Relaxed structures: Cu(001) on BaO-ended BaSnO3(001) (cubic perovskite structure)

The metal film is strained to fit the substrate, and the learned potential PET-MAD placed it. DFT then relaxed the substrate's upper half and the film's two nearest planes, with the rest of the film rigid.

The substrate's slab alone (10 Ba, 30 O and 10 Sn atoms), relaxed in r2SCAN+rVV10:
50
Lattice="4.1183 8.2366 0 -8.2366 4.1183 0 0 0 25.2211" pbc="T T F"
O -4.118 2.059 5.5
Sn -2.059 2.059 5.517
O 0 2.059 5.5
O -6.177 4.118 5.5
O -2.059 4.118 5.5
O 2.06 4.118 5.5
Sn -6.177 6.177 5.517
O -4.118 6.177 5.5
Sn -2.059 6.177 5.517
O 0 6.177 5.5
Sn 2.059 6.177 5.517
O -2.059 8.236 5.5
O 2.06 8.236 5.5
O -4.118 10.296 5.5
Sn -2.059 10.295 5.517
Ba 0 0 7.528
O -2.059 2.059 7.528
Ba -4.118 4.118 7.528
Ba 0 4.118 7.528
O -6.178 6.178 7.528
O -2.059 6.178 7.528
O 2.059 6.178 7.528
Ba -4.118 8.237 7.528
Ba 0 8.237 7.528
O -2.059 10.296 7.528
O -4.118 2.059 9.591
Sn -2.059 2.059 9.621
O 0 2.059 9.591
O -6.177 4.118 9.591
O -2.059 4.118 9.591
O 2.059 4.118 9.591
Sn -6.178 6.177 9.621
O -4.118 6.177 9.591
Sn -2.059 6.177 9.621
O 0 6.177 9.591
Sn 2.059 6.177 9.621
O -2.059 8.237 9.591
O 2.059 8.237 9.591
O -4.118 10.296 9.591
Sn -2.059 10.296 9.621
Ba 0 0 11.536
Ba -4.119 4.118 11.536
Ba 0 4.118 11.536
Ba -4.119 8.236 11.536
Ba 0 8.236 11.536
O -2.059 2.059 11.656
O -6.177 6.178 11.656
O -2.059 6.178 11.656
O 2.059 6.178 11.656
O -2.059 10.296 11.656

The strained film alone (52 Cu atoms), relaxed in r2SCAN+rVV10:
52
Lattice="4.1183 8.2366 0 -8.2366 4.1183 0 0 0 25.2211" pbc="T T F"
Cu 0.62 1.639 13.988
Cu -2.865 2.589 13.988
Cu -6.349 3.54 13.988
Cu -0.647 3.856 13.988
Cu -4.132 4.807 13.988
Cu 1.571 5.124 13.988
Cu -1.914 6.074 13.988
Cu -5.399 7.024 13.988
Cu 0.303 7.341 13.988
Cu -3.181 8.291 13.988
Cu 2.521 8.608 13.988
Cu -0.964 9.559 13.988
Cu -4.449 10.509 13.988
Cu -1.121 2.115 15.689
Cu -4.606 3.065 15.689
Cu 1.096 3.382 15.689
Cu -2.388 4.332 15.689
Cu -5.873 5.282 15.689
Cu -0.171 5.599 15.689
Cu -3.655 6.55 15.689
Cu 2.047 6.866 15.689
Cu -1.438 7.817 15.689
Cu -4.923 8.767 15.689
Cu 0.78 9.084 15.689
Cu -2.705 10.034 15.689
Cu -3.972 12.252 15.689
Cu 0.622 1.641 17.479
Cu -2.863 2.591 17.479
Cu -6.348 3.541 17.479
Cu -0.646 3.858 17.479
Cu -4.13 4.808 17.479
Cu 1.572 5.125 17.479
Cu -1.913 6.076 17.479
Cu -5.398 7.026 17.479
Cu 0.305 7.343 17.479
Cu -3.18 8.293 17.479
Cu 2.522 8.61 17.479
Cu -0.962 9.56 17.479
Cu -4.447 10.511 17.479
Cu -1.121 2.116 19.259
Cu -4.606 3.066 19.259
Cu 1.097 3.383 19.259
Cu -2.388 4.333 19.259
Cu -5.873 5.284 19.259
Cu -0.17 5.6 19.259
Cu -3.655 6.551 19.259
Cu 2.047 6.868 19.259
Cu -1.438 7.818 19.259
Cu -4.922 8.768 19.259
Cu 0.78 9.085 19.259
Cu -2.705 10.035 19.259
Cu -3.972 12.253 19.259
